Relaxed structures: P42/mnm RuO2(100) on I4/mmm RbAgO(101)

8 cells of RuO2(100) on 2 of RbAgO(101), with [012] along [1-1-1]; the film is strained by +4.6% and −1.4% in the plane and −1.9% along its normal. The learned potential PET-MAD placed the film on the substrate, for up to three pairs of terminations. DFT then relaxed up to 6 Å on each side of the interface, with the rest of the substrate held and the rest of the film rigid, and the same atoms of each slab alone.

The interface (32 Ag, 128 O, 32 Rb and 48 Ru atoms), relaxed in r2SCAN+rVV10:
240
Lattice="7.6112 0 0 2.1687 15.067 0 0 0 48" pbc="T T F"
Rb 5.348 2.73 6.828
Rb 6.432 10.263 6.828
O 5.785 4.985 7.917
O 6.87 12.518 7.917
Rb 1.988 1.783 8.473
Ag 5.737 6.931 8.471
Rb 3.072 9.316 8.473
Ag 6.821 14.464 8.471
Ag 7.664 4.673 8.617
Ag 8.748 12.207 8.617
O 4.638 1.367 9.114
O 5.723 8.901 9.114
O 1.921 4.353 9.375
O 3.005 11.887 9.375
Ag 6.516 1.05 9.921
Ag 7.6 8.583 9.921
Ag 1.91 6.304 10.011
Ag 2.994 13.837 10.011
Rb 4.491 3.999 10.218
Rb 5.575 11.532 10.218
O 0.786 0.716 10.691
O 1.871 8.25 10.691
Rb 3.399 0.487 11.728
Rb 4.483 8.021 11.728
Rb 0.936 3.291 11.8
Rb 2.02 10.825 11.8
O 3.527 3.056 12.799
O 4.612 10.589 12.799
Rb 8.551 7.409 13.315
Rb 9.636 14.942 13.315
Ag 5.422 2.774 13.518
Ag 3.518 4.971 13.518
Ag 6.506 10.308 13.518
Ag 4.603 12.505 13.518
O 7.316 2.511 14.244
O 3.527 6.884 14.244
O 8.4 10.044 14.244
O 4.612 14.417 14.244
Ag 7.325 4.423 14.97
Ag 5.422 6.62 14.97
Ag 8.409 11.957 14.97
Ag 6.506 14.154 14.97
Rb 2.292 1.986 15.173
Rb 3.377 9.519 15.173
O 7.316 6.338 15.689
O 8.4 13.872 15.689
Rb 6.383 1.397 16.733
Rb 2.292 6.118 16.733
Rb 7.467 8.931 16.733
Rb 3.377 13.652 16.733
O 1.359 1.177 17.777
O 2.443 8.711 17.777
Rb 6.383 5.53 18.293
Rb 7.467 13.063 18.293
Ag 3.253 0.895 18.496
Ag 1.35 3.092 18.496
Ag 4.337 8.429 18.496
Ag 2.434 10.626 18.496
O 5.147 0.632 19.222
O 1.359 5.005 19.222
O 6.232 8.165 19.222
O 2.443 12.538 19.222
Ag 5.156 2.544 19.948
Ag 3.253 4.741 19.948
Ag 6.241 10.078 19.948
Ag 4.337 12.275 19.948
Rb 0.123 0.107 20.151
Rb 1.208 7.64 20.151
O 5.147 4.46 20.666
O 6.232 11.993 20.666
Rb 7.735 4.204 21.716
Rb 5.346 7.007 21.668
Rb 8.82 11.835 21.721
Rb 6.365 14.565 21.878
O 7.91 6.77 22.768
O 8.948 14.344 22.953
Rb 5.32 11.248 23.226
Rb 4.256 3.493 23.267
Ag 2.22 6.437 23.386
Ag 7.796 8.712 23.409
Ag 6.785 1.218 23.592
Ag 3.206 14.015 23.728
O 4.154 6.147 24.032
O 7.808 10.653 24.051
O 6.837 3.182 24.164
O 5.095 13.743 24.467
Ag 4.122 8.077 24.662
Ag 2.085 10.32 24.658
Ag 1.06 2.877 24.949
Ag 2.934 0.604 25.135
O 3.996 9.998 25.134
Rb 6.917 5.872 25.266
Rb 7.68 13.185 25.493
O 2.926 2.565 25.585
Rb 3.728 4.966 26.433
Rb 4.21 11.617 26.986
O 6.829 6.921 28.249
O 7.031 1.336 28.336
O 1.828 5.102 28.331
O 4.329 8.899 28.332
O 1.764 10.809 28.323
O 6.783 12.673 28.293
O 4.164 14.54 28.315
O 4.502 3.264 28.397
Ru 5.436 1.837 29.282
Ru 2.82 3.683 29.325
Ru 7.841 5.58 29.288
Ru 5.29 7.492 29.267
Ru 2.703 9.366 29.284
Ru 7.747 11.265 29.278
Ru 5.172 13.177 29.303
Ru 2.582 15.042 29.268
O 6.203 0.097 30.115
O 3.62 1.975 30.131
O 1.017 3.868 30.144
O 6.037 5.748 30.118
O 3.478 7.634 30.109
O 8.5 9.527 30.101
O 5.927 11.417 30.104
O 3.346 13.306 30.125
O 1.102 1.095 30.621
O 6.116 2.968 30.628
O 3.532 4.847 30.61
O 8.571 6.739 30.582
O 5.988 8.632 30.595
O 3.41 10.507 30.598
O 8.445 12.391 30.606
O 5.871 14.293 30.631
Ru 2.873 0.839 31.482
Ru 7.889 2.717 31.482
Ru 5.303 4.601 31.472
Ru 2.725 6.486 31.457
Ru 7.758 8.372 31.452
Ru 5.181 10.259 31.458
Ru 2.602 12.139 31.464
Ru 7.635 14.022 31.472
O 4.653 0.601 32.335
O 2.059 2.484 32.336
O 7.081 4.366 32.334
O 4.5 6.251 32.325
O 1.923 8.137 32.315
O 6.956 10.019 32.319
O 4.375 11.902 32.323
O 9.405 13.781 32.33
O 7.16 1.538 32.818
O 4.575 3.425 32.815
O 1.989 5.316 32.805
O 7.022 7.197 32.8
O 4.443 9.081 32.803
O 1.86 10.963 32.804
O 6.888 12.848 32.81
O 4.303 14.729 32.816
Ru 5.389 1.791 33.673
Ru 2.805 3.677 33.67
Ru 7.833 5.561 33.666
Ru 5.25 7.443 33.664
Ru 2.668 9.325 33.663
Ru 7.698 11.208 33.666
Ru 5.115 13.09 33.669
Ru 2.531 14.971 33.673
O 6.198 0.146 34.517
O 3.615 2.03 34.517
O 1.032 3.913 34.517
O 6.06 5.796 34.517
O 3.477 7.68 34.517
O 8.505 9.563 34.517
O 5.922 11.446 34.517
O 3.339 13.33 34.517
O 1.104 1.084 34.994
O 6.132 2.968 34.994
O 3.549 4.851 34.994
O 8.577 6.734 34.994
O 5.994 8.618 34.994
O 3.411 10.501 34.994
O 8.439 12.384 34.994
O 5.856 14.268 34.994
Ru 2.872 0.851 35.853
Ru 7.9 2.735 35.853
Ru 5.317 4.618 35.853
Ru 2.734 6.502 35.853
Ru 7.762 8.385 35.853
Ru 5.179 10.268 35.853
Ru 2.596 12.152 35.853
Ru 7.624 14.035 35.853
O 4.646 0.608 36.703
O 2.063 2.492 36.703
O 7.091 4.375 36.703
O 4.508 6.258 36.703
O 1.925 8.142 36.703
O 6.953 10.025 36.703
O 4.37 11.909 36.703
O 9.398 13.792 36.703
O 7.165 1.547 37.199
O 4.582 3.43 37.199
O 1.999 5.314 37.199
O 7.027 7.197 37.199
O 4.444 9.08 37.199
O 1.861 10.964 37.199
O 6.889 12.847 37.199
O 4.306 14.731 37.199
Ru 5.387 1.786 38.051
Ru 2.804 3.669 38.051
Ru 7.832 5.553 38.051
Ru 5.249 7.436 38.051
Ru 2.666 9.319 38.051
Ru 7.694 11.203 38.051
Ru 5.111 13.086 38.051
Ru 2.528 14.97 38.051
O 6.198 0.149 38.91
O 3.615 2.032 38.91
O 1.032 3.915 38.91
O 6.06 5.799 38.91
O 3.477 7.682 38.91
O 8.505 9.566 38.91
O 5.922 11.449 38.91
O 3.339 13.332 38.91
O 1.081 1.057 39.419
O 6.109 2.94 39.419
O 3.526 4.824 39.419
O 8.554 6.707 39.419
O 5.971 8.59 39.419
O 3.387 10.474 39.419
O 8.415 12.357 39.419
O 5.832 14.24 39.419
Ru 2.913 0.92 40.254
Ru 7.942 2.804 40.254
Ru 5.359 4.687 40.254
Ru 2.775 6.57 40.254
Ru 7.803 8.454 40.254
Ru 5.22 10.337 40.254
Ru 2.637 12.22 40.254
Ru 7.665 14.104 40.254
O 4.538 0.435 41.153
O 1.955 2.318 41.153
O 6.984 4.202 41.153
O 4.4 6.085 41.153
O 1.817 7.969 41.153
O 6.845 9.852 41.153
O 4.262 11.735 41.153
O 9.29 13.619 41.153

The strained slab of P42/mnm RuO2(100) alone (96 O and 48 Ru atoms), relaxed in r2SCAN+rVV10:
144
Lattice="7.6112 0 0 2.1687 15.067 0 0 0 25.92" pbc="T T F"
O 7.04 1.356 6.569
O 4.457 3.24 6.569
O 1.873 5.123 6.569
O 6.901 7.006 6.57
O 4.319 8.89 6.569
O 1.736 10.773 6.569
O 6.764 12.656 6.57
O 4.18 14.54 6.57
Ru 5.428 1.845 7.473
Ru 2.845 3.728 7.473
Ru 7.873 5.611 7.473
Ru 5.29 7.495 7.473
Ru 2.707 9.378 7.473
Ru 7.735 11.262 7.473
Ru 5.152 13.145 7.473
Ru 2.569 15.028 7.473
O 6.185 0.085 8.307
O 3.602 1.968 8.307
O 1.019 3.851 8.307
O 6.047 5.735 8.307
O 3.464 7.618 8.307
O 8.492 9.502 8.307
O 5.909 11.385 8.307
O 3.326 13.269 8.307
O 1.094 1.079 8.824
O 6.122 2.962 8.824
O 3.539 4.845 8.824
O 8.567 6.729 8.824
O 5.984 8.612 8.824
O 3.401 10.495 8.824
O 8.429 12.379 8.824
O 5.846 14.262 8.824
Ru 2.871 0.828 9.669
Ru 7.899 2.712 9.669
Ru 5.316 4.595 9.669
Ru 2.732 6.478 9.669
Ru 7.761 8.362 9.669
Ru 5.177 10.245 9.669
Ru 2.594 12.129 9.669
Ru 7.622 14.012 9.669
O 4.649 0.598 10.522
O 2.066 2.481 10.523
O 7.094 4.364 10.523
O 4.511 6.248 10.523
O 1.928 8.131 10.522
O 6.956 10.015 10.522
O 4.373 11.898 10.523
O 9.401 13.781 10.523
O 7.163 1.541 11.013
O 4.58 3.424 11.013
O 1.997 5.307 11.013
O 7.025 7.191 11.013
O 4.442 9.074 11.013
O 1.859 10.957 11.013
O 6.887 12.841 11.013
O 4.304 14.724 11.013
Ru 5.389 1.786 11.869
Ru 2.806 3.669 11.869
Ru 7.834 5.552 11.869
Ru 5.251 7.436 11.869
Ru 2.668 9.319 11.869
Ru 7.696 11.202 11.869
Ru 5.113 13.086 11.869
Ru 2.53 14.969 11.869
O 6.199 0.138 12.719
O 3.616 2.021 12.719
O 1.032 3.905 12.719
O 6.061 5.788 12.719
O 3.477 7.671 12.719
O 8.505 9.555 12.719
O 5.922 11.438 12.719
O 3.339 13.322 12.719
O 1.105 1.076 13.196
O 6.133 2.959 13.196
O 3.55 4.843 13.196
O 8.577 6.726 13.196
O 5.994 8.61 13.196
O 3.411 10.493 13.196
O 8.439 12.376 13.196
O 5.856 14.26 13.196
Ru 2.873 0.843 14.055
Ru 7.901 2.727 14.055
Ru 5.318 4.61 14.055
Ru 2.735 6.494 14.055
Ru 7.763 8.377 14.055
Ru 5.18 10.26 14.055
Ru 2.597 12.144 14.055
Ru 7.625 14.027 14.055
O 4.647 0.6 14.905
O 2.064 2.484 14.905
O 7.092 4.367 14.905
O 4.509 6.25 14.905
O 1.926 8.134 14.905
O 6.954 10.017 14.905
O 4.371 11.9 14.905
O 9.399 13.784 14.905
O 7.166 1.539 15.401
O 4.583 3.422 15.401
O 2 5.306 15.401
O 7.028 7.189 15.401
O 4.445 9.072 15.401
O 1.861 10.956 15.401
O 6.89 12.839 15.401
O 4.306 14.723 15.401
Ru 5.388 1.778 16.253
Ru 2.805 3.661 16.253
Ru 7.833 5.545 16.253
Ru 5.25 7.428 16.253
Ru 2.667 9.311 16.253
Ru 7.695 11.195 16.253
Ru 5.112 13.078 16.253
Ru 2.528 14.961 16.253
O 6.199 0.14 17.111
O 3.616 2.024 17.111
O 1.033 3.907 17.111
O 6.061 5.791 17.111
O 3.478 7.674 17.111
O 8.506 9.557 17.111
O 5.923 11.441 17.111
O 3.339 13.324 17.111
O 1.081 1.049 17.621
O 6.109 2.932 17.621
O 3.526 4.815 17.621
O 8.554 6.699 17.621
O 5.971 8.582 17.621
O 3.388 10.465 17.621
O 8.416 12.349 17.621
O 5.833 14.232 17.621
Ru 2.914 0.912 18.456
Ru 7.942 2.796 18.456
Ru 5.359 4.679 18.456
Ru 2.776 6.562 18.456
Ru 7.804 8.446 18.456
Ru 5.221 10.329 18.456
Ru 2.638 12.212 18.456
Ru 7.666 14.096 18.456
O 4.539 0.427 19.355
O 1.956 2.31 19.355
O 6.984 4.194 19.355
O 4.401 6.077 19.355
O 1.818 7.961 19.355
O 6.846 9.844 19.355
O 4.263 11.727 19.355
O 9.291 13.611 19.355
